Relaxed structures from a DFT study of these cases:
- tetrakis(tert-butoxo)hafnium adsorbed on a full inhibitor layer of acetic acid (bound by AcOH → C2H3O2* + ½ H2; 6.7 per nm²) on bare Cu(111)
- tetrakis(tert-butoxo)hafnium adsorbed on a full inhibitor layer of acetic acid (bound by AcOH → C2H3O2* + ½ H2; 6.7 per nm²), less one molecule per cell, on bare Cu(111)
- the reaction Hf(OtBu)4 → C16H35HfO4* + H* (by C-H scission; Hf(OtBu)4 = tetrakis(tert-butoxo)hafnium) at a full inhibitor layer of acetic acid (bound by AcOH → C2H3O2* + ½ H2; 6.7 per nm²), less one molecule per cell, on bare Cu(111)

They can include metastable forms and reference structures, such as a clean host or a free molecule. Learned potentials proposed many of the starting structures, and made any amorphous part.

A slab (C34Cu108H63HfO22), relaxed in r2SCAN+rVV10 with the first 54 atoms held:
228
Lattice="13.0813 0 0 -6.5407 11.3288 0 0 0 32.5" pbc="T T F"
Cu 2.907 0 6
Cu 7.267 0 6
Cu 11.628 0 6
Cu 0.727 1.259 6
Cu 5.087 1.259 6
Cu 9.448 1.259 6
Cu -1.454 2.518 6
Cu 2.907 2.518 6
Cu 7.267 2.518 6
Cu 0.727 3.776 6
Cu 5.087 3.776 6
Cu 9.448 3.776 6
Cu -1.454 5.035 6
Cu 2.907 5.035 6
Cu 7.267 5.035 6
Cu -3.634 6.294 6
Cu 0.727 6.294 6
Cu 5.087 6.294 6
Cu -1.454 7.553 6
Cu 2.907 7.553 6
Cu 7.267 7.553 6
Cu -3.634 8.811 6
Cu 0.727 8.811 6
Cu 5.087 8.811 6
Cu -5.814 10.07 6
Cu -1.453 10.07 6
Cu 2.907 10.07 6
Cu 1.454 0 8.056
Cu 5.814 0 8.056
Cu 10.174 0 8.056
Cu -0.727 1.259 8.056
Cu 3.634 1.259 8.056
Cu 7.994 1.259 8.056
Cu 1.454 2.518 8.056
Cu 5.814 2.518 8.056
Cu 10.174 2.518 8.056
Cu -0.727 3.776 8.056
Cu 3.634 3.776 8.056
Cu 7.994 3.776 8.056
Cu -2.907 5.035 8.056
Cu 1.454 5.035 8.056
Cu 5.814 5.035 8.056
Cu -0.727 6.294 8.056
Cu 3.634 6.294 8.056
Cu 7.994 6.294 8.056
Cu -2.907 7.553 8.056
Cu 1.454 7.553 8.056
Cu 5.814 7.553 8.056
Cu -5.087 8.811 8.056
Cu -0.727 8.811 8.056
Cu 3.634 8.811 8.056
Cu -2.907 10.07 8.056
Cu 1.454 10.07 8.056
Cu 5.814 10.07 8.056
Cu -0.022 7.536 10.045
Cu 6.527 1.232 10.07
Cu 2.178 1.256 10.148
Cu 10.901 1.263 10.086
Cu -0.02 2.481 10.099
Cu 4.351 2.512 10.123
Cu 8.741 2.522 10.072
Cu 2.173 3.752 10.092
Cu 6.543 3.756 10.074
Cu -0.021 5.001 10.067
Cu 4.349 5.028 10.116
Cu 8.717 5.017 10.129
Cu -2.193 6.266 10.122
Cu 2.195 6.296 10.084
Cu 6.525 6.295 10.147
Cu -2.211 8.791 10.126
Cu 2.187 8.798 10.088
Cu -0.016 10.045 10.061
Cu 4.355 10.041 10.098
Cu -6.523 11.301 10.112
Cu -2.201 11.323 10.111
Cu 2.163 11.318 10.093
Cu 10.915 3.748 10.227
Cu 4.356 7.537 10.157
Cu 8.692 7.539 10.154
Cu 6.549 8.809 10.158
Cu -4.357 10.042 10.159
Cu 7.3 2.449 12.022
Cu 0.715 6.261 11.991
Cu 0.717 8.747 12.036
Cu 9.474 1.243 12.095
Cu 5.103 1.295 12.122
Cu 0.686 3.736 12.063
Cu 5.119 3.769 12.1
Cu 2.838 5.031 12.099
Cu 7.266 4.997 12.119
Cu 9.44 6.249 12.131
Cu -1.432 7.535 12.104
Cu -1.466 10.047 12.095
Cu 2.877 10.065 12.112
Cu 0.692 11.238 12.092
Cu 5.075 11.312 12.071
Cu 2.926 0.016 12.162
Cu 0.724 1.268 12.157
Cu 2.929 2.548 12.199
Cu 9.482 3.755 12.206
Cu -1.415 5.012 12.232
Cu 4.999 6.276 12.203
Cu 7.234 7.527 12.228
Cu 2.847 7.558 12.199
Cu -3.62 8.775 12.222
Cu 5.074 8.82 12.152
Cu -5.807 10.109 12.213
Cu -1.363 2.449 12.496
H 10.834 1.108 13.024
O 8.143 1.59 13.741
O 6.309 4.204 13.806
O -0.414 10.519 13.789
O -0.635 7.608 13.935
O 2.226 4.95 13.984
O 2.599 10.109 14.043
O 5.387 1.276 14.096
H 0.819 1.673 14.11
C -0.053 2.353 14.14
O -0.733 5.379 14.098
O -3.554 6.271 14.055
O 2.466 7.868 14.13
O 5.153 8.826 14.089
O -3.593 11.302 14.111
O 3.13 2.911 14.155
O 9.144 3.533 14.171
O 4.901 5.884 14.215
O 7.024 7.597 14.206
O -3.363 8.5 14.183
O -5.633 10.399 14.174
H 0.378 3.348 14.277
C 5.69 0.149 14.527
C 8.543 2.504 14.545
C 5.706 5.015 14.601
C -0.468 6.519 14.564
C 2.695 3.98 14.653
C -3.403 7.348 14.689
C 6.071 8.238 14.721
C 2.53 9.01 14.661
C -4.569 10.795 14.726
H 10.595 0.844 15
H 5.538 11.228 15.063
H 10.835 3.555 15.388
C 11.543 0.73 15.524
C -0.71 2.005 15.507
H 1.214 6.539 15.785
C 0.135 6.618 15.932
C 8.26 2.266 15.997
C -0.978 11.178 15.988
H 7.182 2.155 16.113
C -1.493 3.179 16.074
C 2.711 4.141 16.147
C 6.032 4.863 16.055
H -1.419 10.187 16.102
H 7.108 5.009 16.174
C -3.247 7.202 16.182
C 5.967 8.314 16.22
C 2.486 9.108 16.163
C -4.438 10.639 16.212
H 8.724 1.324 16.296
H -0.801 3.99 16.29
O 0.392 1.793 16.416
H 5.793 3.848 16.371
H 3.154 5.106 16.398
H -2.892 6.2 16.417
H -0.089 7.583 16.383
H -3.91 9.703 16.394
H 0.016 11.165 16.442
H 4.944 0.601 16.471
H 1.675 4.157 16.496
H 5.054 7.801 16.526
H 1.483 9.422 16.459
H 5.869 9.36 16.509
H 3.19 9.872 16.49
H 2.692 0.123 16.628
H 11.324 0.479 16.568
H 8.629 3.081 16.614
H 3.243 3.324 16.629
H -0.197 5.804 16.571
H -4.226 7.337 16.647
H -2.57 7.954 16.585
H 2.707 8.152 16.634
H 5.487 5.578 16.664
H 6.825 7.865 16.714
H -5.416 10.59 16.685
H 11.11 2.876 17.013
H 5.371 2.083 18.099
Hf 0.86 1.869 18.29
H -1.448 5.375 18.341
H 4.65 10.117 18.329
O 2.789 1.67 18.515
H 0.993 6.039 18.623
H -1.957 11.064 18.63
H 4.665 3.464 18.953
H 6.907 9.21 18.968
C 4.985 2.425 19.061
O 0.308 3.535 19.065
O -0.032 0.456 19.232
H 10.448 0.083 19.282
C 4.503 10.498 19.34
C -1.474 5.088 19.393
C 3.806 1.558 19.496
H -2.193 4.274 19.507
C 4.218 0.091 19.594
C 0.935 5.748 19.673
H 5.795 2.383 19.792
C -0.092 4.634 19.857
H 3.946 9.753 19.912
H -3.185 10.812 19.877
H 1.922 5.402 19.989
H -1.82 5.943 19.977
C 6.727 9.541 19.993
C 5.852 10.792 19.99
H 0.67 6.628 20.264
H -1.536 11.281 20.339
H 6.248 8.728 20.542
H -5.392 9.756 20.461
C 3.262 2.047 20.836
H 2.954 3.092 20.754
H 2.392 1.451 21.129
C -0.147 4.187 21.316
H 11.583 0.891 21.391
H -0.856 3.364 21.426
C 5.659 11.32 21.408
H 4.013 1.967 21.626
H 0.834 3.843 21.645
H 0.085 0.244 21.85
H -0.463 5.007 21.964
H 5.172 10.576 22.041

A slab (C34Cu108H63HfO22), relaxed in r2SCAN+rVV10 with the first 54 atoms held:
228
Lattice="13.0813 0 0 -6.5407 11.3288 0 0 0 32.5" pbc="T T F"
Cu 2.907 0 6
Cu 7.267 0 6
Cu 11.628 0 6
Cu 0.727 1.259 6
Cu 5.087 1.259 6
Cu 9.448 1.259 6
Cu -1.454 2.518 6
Cu 2.907 2.518 6
Cu 7.267 2.518 6
Cu 0.727 3.776 6
Cu 5.087 3.776 6
Cu 9.448 3.776 6
Cu -1.454 5.035 6
Cu 2.907 5.035 6
Cu 7.267 5.035 6
Cu -3.634 6.294 6
Cu 0.727 6.294 6
Cu 5.087 6.294 6
Cu -1.454 7.553 6
Cu 2.907 7.553 6
Cu 7.267 7.553 6
Cu -3.634 8.811 6
Cu 0.727 8.811 6
Cu 5.087 8.811 6
Cu -5.814 10.07 6
Cu -1.453 10.07 6
Cu 2.907 10.07 6
Cu 1.454 0 8.056
Cu 5.814 0 8.056
Cu 10.174 0 8.056
Cu -0.727 1.259 8.056
Cu 3.634 1.259 8.056
Cu 7.994 1.259 8.056
Cu 1.454 2.518 8.056
Cu 5.814 2.518 8.056
Cu 10.174 2.518 8.056
Cu -0.727 3.776 8.056
Cu 3.634 3.776 8.056
Cu 7.994 3.776 8.056
Cu -2.907 5.035 8.056
Cu 1.454 5.035 8.056
Cu 5.814 5.035 8.056
Cu -0.727 6.294 8.056
Cu 3.634 6.294 8.056
Cu 7.994 6.294 8.056
Cu -2.907 7.553 8.056
Cu 1.454 7.553 8.056
Cu 5.814 7.553 8.056
Cu -5.087 8.811 8.056
Cu -0.727 8.811 8.056
Cu 3.634 8.811 8.056
Cu -2.907 10.07 8.056
Cu 1.454 10.07 8.056
Cu 5.814 10.07 8.056
Cu 13.066 0.009 10.047
Cu 2.17 1.23 10.134
Cu 10.883 1.272 10.066
Cu -0.01 2.504 10.081
Cu 8.687 2.506 10.072
Cu -2.186 3.801 10.095
Cu 2.177 3.756 10.098
Cu 6.523 3.753 10.143
Cu -0.021 5.033 10.076
Cu 8.697 5.029 10.112
Cu -2.169 6.271 10.102
Cu 2.162 6.258 10.125
Cu 6.519 6.276 10.133
Cu -0.002 7.538 10.107
Cu 4.361 7.539 10.093
Cu 8.73 7.509 10.088
Cu -2.167 8.776 10.137
Cu 2.179 8.798 10.092
Cu 6.552 8.793 10.073
Cu -4.346 10.045 10.088
Cu 4.352 10.047 10.104
Cu 0.003 10.065 10.144
Cu -2.194 11.313 10.145
Cu 2.16 11.293 10.122
Cu 6.516 1.239 10.168
Cu 4.348 2.494 10.178
Cu 4.35 5.011 10.151
Cu 7.221 10.133 12.004
Cu 11.564 0.04 12.051
Cu 9.471 1.264 12.058
Cu 11.585 2.576 12.115
Cu 9.456 3.739 12.055
Cu 0.63 3.77 12.056
Cu -3.534 6.186 12.109
Cu 0.713 6.204 12.124
Cu 2.912 7.518 12.074
Cu 7.291 7.566 12.098
Cu -3.625 8.76 12.098
Cu 0.765 8.751 12.117
Cu 5.146 8.835 12.106
Cu -1.44 9.995 12.142
Cu 5.059 1.208 12.239
Cu 0.607 1.334 12.174
Cu 2.84 2.482 12.158
Cu 7.31 2.503 12.167
Cu 5.089 3.754 12.193
Cu 2.851 4.992 12.163
Cu 7.281 5.056 12.174
Cu 5.055 6.319 12.17
Cu -1.433 7.476 12.166
Cu 2.953 10.036 12.179
Cu -3.679 11.284 12.175
Cu 0.772 11.311 12.214
O -0.56 6.293 13.687
O -6.264 11.286 13.742
O -4.671 8.194 13.786
O 1.025 8.539 14.036
O 7.624 2.418 14.114
O 2.512 2.586 14.09
Cu -0.16 2.855 14.121
O 5.254 3.894 14.14
O 2.61 4.834 14.107
O 7.044 5.248 14.122
O -3.436 6.355 14.088
O 4.523 6.799 14.055
O 5.583 8.767 14.06
O 2.951 9.68 14.136
O -1.556 9.993 14.074
O -4.102 11.002 14.146
O 7.509 0.189 14.196
O 4.877 0.904 14.196
H 10.822 1.435 14.175
C -4.151 7.282 14.523
C -5.278 11.076 14.54
C 4.983 7.825 14.635
C 7.517 1.325 14.733
C 2.597 3.713 14.667
H 10.518 3.81 14.665
C 6.129 4.597 14.704
C 1.937 9.15 14.661
C -1.708 11.082 14.7
C -0.487 6.212 14.952
C 10.788 1.144 15.236
H -1.4 8.135 15.252
H 11.518 0.351 15.382
H 9.801 0.724 15.425
O 0.07 5.226 15.523
H 9.149 3.334 15.649
C 10.217 3.537 15.685
C -1.106 7.255 15.82
C 8.651 7.406 15.986
C -5.62 10.95 15.988
C 11.052 2.341 16.139
O -0.632 2.746 16.054
H 7.595 7.627 16.123
C 4.784 7.918 16.125
C 1.77 9.193 16.149
H 6.655 10.223 16.091
C 7.346 1.407 16.227
C 2.689 3.645 16.159
C 6.054 4.697 16.204
C -1.95 10.953 16.183
H 0.544 0.593 16.328
H 10.39 4.403 16.321
H -1.963 6.797 16.315
H 6.279 1.539 16.41
H 3.67 3.239 16.411
H 3.928 7.314 16.42
H -3.865 8.252 16.384
H 4.643 8.957 16.417
H 0.784 9.605 16.361
H -2.648 10.135 16.353
H 1.974 2.906 16.537
H 5.151 5.252 16.457
H 8.93 6.499 16.513
H 1.782 8.175 16.539
H 4.192 0.55 16.593
H 7.862 2.271 16.636
H 5.96 3.705 16.641
H 2.582 4.625 16.621
H 6.925 5.202 16.614
H -0.395 7.515 16.606
H 5.663 7.529 16.643
H 2.542 9.79 16.631
H -4.757 10.654 16.578
H 7.676 0.495 16.72
H -1.02 10.7 16.693
Hf 0.047 4.298 17.506
C 10.75 1.865 17.561
H 11.278 0.929 17.745
H 9.682 1.675 17.676
H 2.411 1.095 17.897
H 8.909 5.1 17.908
O 1.232 5.79 18.095
H 11.051 2.583 18.321
O -1.587 4.873 18.326
H 3.899 5.674 18.324
H 2.95 7.936 18.308
H -2.878 7.208 18.528
H 0.108 0.356 18.561
O 0.721 2.963 18.749
C 2.577 1.445 18.915
H 3.304 2.259 18.885
H 9.113 3.651 18.891
C 9.16 4.74 18.904
H 1.345 8.252 18.989
C 2.278 7.704 19.132
H 3.137 4.368 19.244
C 3.324 5.442 19.223
C 2 6.205 19.216
C -2.535 5.227 19.325
H 3.004 0.624 19.495
C 1.26 1.911 19.532
C -2.533 6.748 19.455
C 0.273 0.747 19.565
H 8.407 5.109 19.604
H -1.523 7.108 19.656
H 12.396 1.073 19.972
H 3.929 5.71 20.093
H 2.745 8.052 20.056
H -5.88 11.269 20.191
H -3.19 7.069 20.266
H 11.017 3.482 20.507
H 0.904 4.897 20.535
C 1.225 5.935 20.503
H 0.344 6.576 20.546
C -2.153 4.562 20.645
C 1.498 2.403 20.958
H 2.24 3.201 20.982
H -1.202 4.941 21.014
H 0.567 2.778 21.389
H 10.162 4.751 21.399
H 1.838 6.14 21.384
H 1.858 1.583 21.582
